Relaxed surfaces of CuSc (Cmcm)

Miller indices refer to the conventional cell with roughly a = 3.3 Å, b = 9.9 Å, c = 4.2 Å. A slab's termination, or an adsorbate's site, needn't be the most stable one. Unless it was free, the lattice is the bulk crystal's, which may come from another functional.

A (111) slab (12 Cu and 12 Sc atoms), relaxed in r2SCAN:
24
Lattice="5.2461 0 0 -1.0194 5.3045 0 0 0 28.3736" pbc="T T F"
Sc 1.822 3.579 7.628
Cu 1.704 0.809 7.682
Sc 4.335 1.332 8.192
Cu -0.761 4.125 8.326
Cu 0.744 2.626 9.864
Sc 1.871 0.115 10.183
Sc 3.407 3.233 10.666
Cu 4.539 0.704 10.825
Cu -0.34 4.599 12.536
Sc 0.816 2.075 12.628
Sc 2.352 5.114 13.196
Cu 3.491 2.576 13.395
Cu 4.962 1.065 14.979
Sc -0.164 3.831 15.178
Sc 2.391 1.566 15.746
Cu 2.528 4.346 15.838
Cu 3.914 2.937 17.548
Sc 5.047 0.408 17.708
Sc 1.337 3.526 18.191
Cu 2.463 1.015 18.51
Cu 2.949 4.82 20.047
Sc 4.118 2.309 20.182
Sc 1.386 0.062 20.745
Cu 1.503 2.832 20.692

A (010) slab (6 Cu and 6 Sc atoms), relaxed in r2SCAN:
12
Lattice="3.2704 0 0 0 4.299 0 0 0 27.6954" pbc="T T F"
Sc 0 3.224 7.554
Cu 1.635 1.075 8.116
Cu 1.635 3.224 9.626
Sc 0 1.075 10.273
Sc 1.635 3.224 12.433
Cu 0 1.075 13.095
Cu 0 3.224 14.6
Sc 1.635 1.075 15.262
Sc 0 3.224 17.422
Cu 1.635 1.075 18.07
Cu 1.635 3.224 19.58
Sc 0 1.075 20.141

A (130) slab (14 Cu and 14 Sc atoms), relaxed in r2SCAN:
28
Lattice="4.299 0 0 0 6.9938 0 0 0 29.9347" pbc="T T F"
Cu 3.224 6.56 7.632
Sc 3.224 2.25 7.877
Sc 1.075 4.994 8.263
Cu 1.075 0.696 8.368
Cu 3.224 4.24 9.742
Sc 3.224 6.911 10.143
Sc 1.075 2.577 10.417
Cu 1.075 5.256 10.891
Cu 3.224 1.924 12.079
Sc 3.224 4.604 12.47
Sc 1.075 0.292 12.831
Cu 1.075 2.985 13.119
Cu 3.224 6.579 14.447
Sc 3.224 2.273 14.78
Sc 1.075 4.945 15.155
Cu 1.075 0.639 15.488
Cu 3.224 4.233 16.816
Sc 3.224 6.926 17.103
Sc 1.075 2.613 17.464
Cu 1.075 5.293 17.856
Cu 3.224 1.962 19.044
Sc 3.224 4.641 19.518
Sc 1.075 0.306 19.791
Cu 1.075 2.977 20.193
Cu 3.224 6.522 21.567
Sc 3.224 2.224 21.672
Sc 1.075 4.967 22.058
Cu 1.075 0.657 22.303

A (021) slab (10 Cu and 10 Sc atoms), relaxed in r2SCAN with the first 8 atoms held:
20
Lattice="3.2704 0 0 -1.6352 6.5825 0 0 0 29.9844" pbc="T T F"
Sc 0 5.547 12.55
Sc 0 2.003 12.768
Cu 1.635 3.91 13.961
Cu 1.635 6.447 14.612
Sc 1.635 1.772 15.805
Sc 0 4.811 16.023
Cu 0 0.136 17.217
Cu 0 2.672 17.868
Cu 0 4.99 7.648
Cu 1.635 0.798 8.179
Sc 0 2.773 9.326
Sc 1.635 5.789 9.605
Cu 1.635 1.138 10.727
Cu 1.635 3.642 11.339
Sc 1.635 4.597 19.043
Sc 1.635 1.03 19.274
Cu 0 2.932 20.475
Cu 0 5.5 21.16
Sc 0 0.762 22.173
Sc 1.635 3.836 22.382

A (001) slab (8 Cu and 8 Sc atoms), relaxed in r2SCAN:
16
Lattice="3.2704 0 0 -1.6352 4.9848 0 0 0 29.9466" pbc="T T F"
Cu 0 0.891 7.552
Sc 0 3.682 7.593
Sc 1.635 1.477 9.603
Cu 1.635 4.266 9.615
Cu 0 0.777 11.754
Sc 0 3.599 11.77
Sc 1.635 1.423 13.897
Cu 1.635 4.243 13.903
Cu 0 0.742 16.044
Sc 0 3.562 16.05
Sc 1.635 1.386 18.176
Cu 1.635 4.207 18.192
Cu 0 0.719 20.332
Sc 0 3.508 20.344
Sc 1.635 1.303 22.354
Cu 1.635 4.094 22.394

A (131) slab (14 Cu and 14 Sc atoms), relaxed in r2SCAN:
28
Lattice="5.4016 0 0 -2.4315 6.3318 0 0 0 27.9127" pbc="T T F"
Sc 0.524 2.602 7.563
Cu 1.663 5.045 7.787
Cu 3.205 3.049 7.955
Sc -1.052 5.536 8.23
Sc 3.953 0.886 9.488
Cu 1.232 1.442 9.831
Cu -0.514 3.409 9.844
Sc 2.154 3.966 10.199
Sc -0.586 5.649 11.561
Cu 2.913 1.823 11.807
Cu 2.11 6.131 11.99
Sc 0.197 2.309 12.269
Sc 2.865 3.99 13.604
Cu 0.828 0.174 13.939
Cu 0.162 4.553 13.974
Sc 3.527 0.737 14.309
Sc 0.793 2.418 15.644
Cu 1.85 4.927 15.923
Cu 3.479 2.904 16.105
Sc -0.855 5.41 16.352
Sc 4.238 0.761 17.714
Cu 1.504 1.318 18.068
Cu -0.242 3.285 18.081
Sc 2.439 3.841 18.425
Sc -0.389 5.523 19.683
Cu 3.187 1.678 19.957
Cu 2.297 6.013 20.125
Sc 0.466 2.125 20.35

A (100) slab (14 Cu and 14 Sc atoms), relaxed in r2SCAN:
28
Lattice="4.299 0 0 0 9.9695 0 0 0 24.7112" pbc="T T F"
Cu 3.224 0.645 7.353
Cu 1.075 9.324 7.353
Sc 3.224 3.47 7.612
Sc 1.075 6.5 7.612
Sc 1.075 1.383 9.047
Cu 1.075 4.226 9.015
Cu 3.224 5.744 9.015
Sc 3.224 8.586 9.047
Cu 3.224 0.746 10.7
Sc 3.224 3.571 10.732
Sc 1.075 6.399 10.732
Cu 1.075 9.223 10.7
Sc 1.075 1.41 12.356
Cu 1.075 4.227 12.356
Cu 3.224 5.742 12.356
Sc 3.224 8.559 12.356
Cu 3.224 0.746 14.011
Sc 3.224 3.571 13.98
Sc 1.075 6.399 13.98
Cu 1.075 9.223 14.011
Sc 1.075 1.383 15.664
Cu 1.075 4.226 15.696
Cu 3.224 5.744 15.696
Sc 3.224 8.586 15.664
Sc 3.224 3.47 17.099
Sc 1.075 6.5 17.099
Cu 3.224 0.645 17.358
Cu 1.075 9.324 17.358

A (171) slab (18 Cu and 18 Sc atoms), relaxed in r2SCAN:
36
Lattice="5.4016 0 0 1.5287 10.3846 0 0 0 26.7496" pbc="T T F"
Sc 4.777 9.196 7.686
Cu 2.041 9.55 8.171
Cu 4.354 1.005 8.819
Sc 2.533 6.902 8.917
Sc 1.628 1.366 9.289
Cu 5.218 7.199 9.303
Sc 5.534 4.549 9.849
Cu 3.633 9.117 10.026
Cu 2.874 4.571 10.549
Sc 6.282 9.327 10.563
Sc 4.039 2.125 11.247
Cu 1.33 6.533 11.24
Cu 1.281 2.662 11.638
Sc 4.064 6.954 11.782
Cu 4.858 4.398 12.435
Sc 3.357 10.353 12.476
Cu 4.506 0.129 13.077
Sc 2.137 4.709 13.102
Sc 1.372 7.959 13.648
Cu 2.876 2.154 13.673
Sc 5.553 2.315 14.274
Cu 4.052 8.27 14.315
Sc 4.847 5.714 14.968
Cu 2.228 10.006 15.112
Sc 3.343 0.159 15.503
Cu 2.179 6.135 15.509
Sc 2.628 3.341 16.187
Cu 6.036 8.097 16.2
Cu 5.277 3.551 16.724
Sc 3.377 8.119 16.901
Cu 3.692 5.469 17.447
Sc 0.352 0.918 17.461
Sc 0.976 5.766 17.833
Cu 3.028 1.279 17.931
Cu 1.467 3.118 18.579
Sc 4.133 3.472 19.064

A (112) slab (14 Cu and 14 Sc atoms), relaxed in r2SCAN:
28
Lattice="5.2461 0 0 -2.0388 7.5569 0 0 0 27.0094" pbc="T T F"
Cu -0.255 7.11 7.836
Sc 4.405 0.071 8.117
Sc 0.831 4.559 8.482
Cu 3.519 5.362 8.948
Cu 0.779 1.862 9.169
Sc 3.423 2.678 9.733
Sc -0.117 7.181 10.344
Cu 4.562 0.392 10.745
Cu -0.26 4.499 10.936
Sc 2.411 5.276 11.441
Sc 0.855 2.253 11.972
Cu 3.522 2.957 12.476
Cu -1.34 7.167 12.802
Sc 3.388 0.296 13.299
Sc -0.181 4.816 13.711
Cu 2.508 5.501 14.208
Cu -0.315 2.154 14.533
Sc 2.352 2.858 15.038
Sc -1.243 7.392 15.568
Cu 3.467 0.612 16.073
Cu 3.892 4.719 16.264
Sc 1.286 5.488 16.665
Sc -0.215 2.433 17.276
Cu 2.428 3.249 17.841
Cu 2.896 7.306 18.061
Sc 2.376 0.552 18.527
Sc -1.197 5.041 18.893
Cu 1.424 5.559 19.174

A (031) slab (16 Cu and 16 Sc atoms), relaxed in r2SCAN:
32
Lattice="3.2704 0 0 0 16.3011 0 0 0 25.0235" pbc="T T F"
Sc 0 1.511 7.756
Cu 0 6.637 8.024
Cu 0 9.077 8.085
Sc 0 14.34 8.48
Sc 1.635 11.233 8.824
Cu 1.635 0.023 9.138
Cu 1.635 2.674 9.395
Sc 1.635 7.8 9.806
Sc 0 4.764 10.049
Cu 0 9.927 10.51
Cu 0 12.531 10.553
Sc 0 1.326 11.053
Sc 1.635 14.622 11.379
Cu 1.635 3.467 11.813
Cu 1.635 6.042 11.906
Sc 1.635 11.191 12.306
Sc 0 8.159 12.717
Cu 0 13.307 13.118
Cu 0 15.882 13.21
Sc 0 4.728 13.645
Sc 1.635 1.723 13.971
Cu 1.635 6.819 14.47
Cu 1.635 9.423 14.514
Sc 1.635 14.586 14.974
Sc 0 11.55 15.217
Cu 0 0.375 15.629
Cu 0 3.026 15.886
Sc 0 8.117 16.2
Sc 1.635 5.01 16.543
Cu 1.635 10.272 16.939
Cu 1.635 12.713 16.999
Sc 1.635 1.538 17.267

A (132) slab (14 Cu and 14 Sc atoms), relaxed in r2SCAN with the first 10 atoms held:
28
Lattice="6.7826 0 0 -2.4808 6.539 0 0 0 25.724" pbc="T T F"
Sc -1.155 4.738 10.847
Cu 0.132 0.62 11.084
Cu 2.593 0.414 11.953
Sc 1.399 2.835 12.191
Sc 4.839 1.985 12.427
Cu 3.645 4.406 12.664
Cu -0.676 4.2 13.533
Sc 0.611 0.082 13.771
Sc 1.569 5.772 14.007
Cu 2.857 1.654 14.245
Sc -0.417 4.78 7.676
Sc 2.98 3.816 7.856
Cu 1.803 6.249 8.068
Cu 4.227 5.948 8.812
Sc 5.551 1.895 9.033
Sc 2.152 1.016 9.322
Cu 0.955 3.438 9.465
Cu 3.41 3.178 10.368
Sc 2.175 5.628 10.629
Cu 5.252 1.399 15.14
Sc 4.002 3.871 15.346
Sc 0.728 2.896 15.393
Cu -0.517 5.291 15.938
Cu 1.877 5.041 16.719
Sc 3.227 1.059 16.824
Sc 6.678 0.209 17.039
Cu 5.68 2.876 17.22
Cu 1.354 2.849 17.801

A (101) slab (16 Cu and 16 Sc atoms), relaxed in r2SCAN with the first 16 atoms held:
32
Lattice="5.4016 0 0 0 9.9695 0 0 0 24.01" pbc="T T F"
Cu 5.267 5.733 10.053
Sc 2.566 6.398 10.053
Sc 5.267 8.557 10.053
Cu 2.566 9.222 10.053
Cu 4.277 0.748 11.354
Sc 1.576 1.413 11.354
Sc 4.277 3.572 11.354
Cu 1.576 4.237 11.354
Cu 3.287 5.733 12.656
Sc 0.586 6.398 12.656
Sc 3.287 8.557 12.656
Cu 0.586 9.222 12.656
Cu 2.297 0.748 13.957
Sc 4.998 1.413 13.957
Sc 2.297 3.572 13.957
Cu 4.998 4.237 13.957
Sc 4.682 6.4 7.518
Sc 1.981 8.554 7.518
Cu 1.987 5.816 7.587
Cu 4.687 9.138 7.587
Cu 0.899 0.75 8.768
Sc 3.614 1.422 8.782
Sc 0.913 3.563 8.782
Cu 3.6 4.234 8.768
Cu 1.263 5.735 15.242
Sc 3.95 6.407 15.228
Sc 1.249 8.547 15.228
Cu 3.964 9.219 15.242
Cu 0.175 0.831 16.423
Cu 2.876 4.154 16.423
Sc 2.882 1.415 16.492
Sc 0.181 3.569 16.492
